Relaxed structures from a DFT study of one Au atom on free-standing monolayer 1T-PtSe2 with two Se vacancies, one in each face and as close as they can be

They can include metastable forms and reference structures, such as a clean host or a free molecule. Learned potentials proposed many of the starting structures, and made any amorphous part.

A slab (AuPt16Se30, net moment 1 μB), relaxed in r2SCAN+rVV10:
47
Lattice="14.737 0 0 -7.3685 12.7626 0 0 0 17" pbc="T T F"
Se 0.872 2.628 7.093
Se 11.972 2.642 7.126
Se 4.586 2.65 7.129
Se 8.276 2.662 7.136
Se -0.925 5.847 7.094
Se 6.441 5.84 7.136
Se 10.117 5.844 7.124
Se 2.767 5.851 7.107
Se -2.769 9.042 7.094
Se 0.933 9.05 7.088
Se 4.645 9.093 7.124
Se 8.272 9.051 7.126
Se -4.658 12.208 7.093
Se -0.92 12.237 7.106
Se 2.827 12.242 7.124
Pt 2.732 1.58 8.398
Pt 13.787 1.62 8.437
Pt -2.756 4.78 8.44
Pt 0.911 4.776 8.414
Pt -4.609 7.989 8.44
Pt -0.917 7.981 8.411
Pt 2.78 7.998 8.42
Pt 8.294 11.134 8.437
Pt -2.779 11.168 8.414
Pt 0.946 11.174 8.419
Pt 6.425 1.589 8.454
Pt 10.142 1.598 8.457
Pt 4.587 4.773 8.454
Pt 8.284 4.785 8.462
Pt 6.452 7.989 8.457
Pt 4.634 11.186 8.493
Se -2.751 6.923 9.748
Se 0.918 6.923 9.746
Se -0.916 10.1 9.746
Se 4.551 0.515 9.756
Se 8.287 0.529 9.76
Se 12.029 0.536 9.756
Se 2.72 3.687 9.756
Se 6.434 3.717 9.79
Se 10.138 3.727 9.783
Se -0.901 3.816 9.809
Se 4.6 6.916 9.76
Se 8.294 6.921 9.782
Se -4.517 10.078 9.809
Se 2.728 10.086 9.768
Se 6.476 10.154 9.755
Au 0.889 0.516 9.912

A slab (AuPt16Se30, net moment 1 μB), relaxed in r2SCAN+rVV10:
47
Lattice="14.737 0 0 -7.3685 12.7626 0 0 0 17" pbc="T T F"
Se 1.406 2.852 6.882
Se 11.506 2.776 7.016
Pt -0.905 2.407 7.163
Se -0.94 5.912 7.189
Se 2.874 5.916 7.317
Se 0.939 9.055 7.35
Se 4.686 2.625 7.419
Se 6.449 5.824 7.426
Se 10.022 5.906 7.372
Se -2.802 9.038 7.366
Se 8.278 8.99 7.428
Se 4.654 9.072 7.432
Se -4.71 12.175 7.356
Se 2.829 12.193 7.425
Se 8.22 2.603 7.48
Se -0.936 12.227 7.455
Pt 0.983 4.816 8.458
Pt 11.914 4.79 8.513
Pt 2.681 1.558 8.573
Pt -0.926 7.976 8.635
Pt 10.157 1.57 8.706
Pt 4.597 4.752 8.725
Pt 2.781 7.982 8.697
Pt 0.94 11.147 8.729
Pt 8.254 11.115 8.719
Pt -2.828 11.15 8.704
Pt 6.421 1.546 8.839
Pt 8.269 4.763 8.752
Pt 6.455 7.967 8.768
Pt 10.126 7.968 8.755
Pt 4.626 11.138 8.807
Au 0.08 0.791 9.264
Se -0.866 3.429 9.32
Se 2.667 3.677 9.91
Se 0.886 6.852 9.93
Se 12.154 0.501 9.957
Se 10.188 3.716 9.983
Se -2.708 6.84 9.962
Se -4.621 10.101 10.047
Se -0.942 10.074 10.029
Se 4.428 0.496 10.051
Se 8.348 0.477 10.118
Se 6.424 3.704 10.11
Se 4.588 6.89 10.051
Se 8.292 6.886 10.093
Se 2.734 10.067 10.058
Se 6.476 10.113 10.086

A slab (Pt16Se30), relaxed in r2SCAN+rVV10:
46
Lattice="14.737 0 0 -7.3685 12.7626 0 0 0 17" pbc="T T F"
Se 0.884 2.566 7.131
Se -0.932 5.827 7.131
Se -2.791 9.046 7.131
Se 0.928 9.047 7.135
Se -4.706 12.249 7.131
Se 12.024 2.59 7.231
Se 4.639 2.681 7.183
Se 8.308 2.67 7.226
Se 2.764 5.838 7.173
Se 10.122 5.847 7.214
Se 6.464 5.863 7.226
Se 4.648 9.108 7.208
Se 8.253 9.122 7.231
Se -0.933 12.241 7.173
Se 2.841 12.238 7.208
Pt 2.723 1.574 8.408
Pt 0.902 4.735 8.447
Pt -0.929 7.974 8.442
Pt -2.819 11.18 8.447
Pt -0.856 1.482 8.5
Pt 6.429 1.591 8.525
Pt -2.744 4.75 8.5
Pt 4.59 4.775 8.526
Pt -4.629 8.016 8.5
Pt 2.774 7.99 8.476
Pt 0.936 11.173 8.476
Pt -6.516 11.285 8.5
Pt 10.184 1.585 8.553
Pt 8.294 4.791 8.559
Pt 6.462 8.031 8.553
Pt 4.641 11.19 8.592
Se 4.523 0.527 9.792
Se 8.297 0.524 9.828
Se -0.889 3.645 9.77
Se 2.715 3.657 9.793
Se -2.758 6.919 9.787
Se 0.9 6.902 9.775
Se 4.6 6.927 9.828
Se -0.944 10.095 9.775
Se 2.727 10.085 9.816
Se -4.659 10.175 9.77
Se 12.072 0.516 9.869
Se 6.436 3.718 9.865
Se 10.155 3.719 9.869
Se 8.297 6.939 9.869
Se 6.481 10.2 9.869
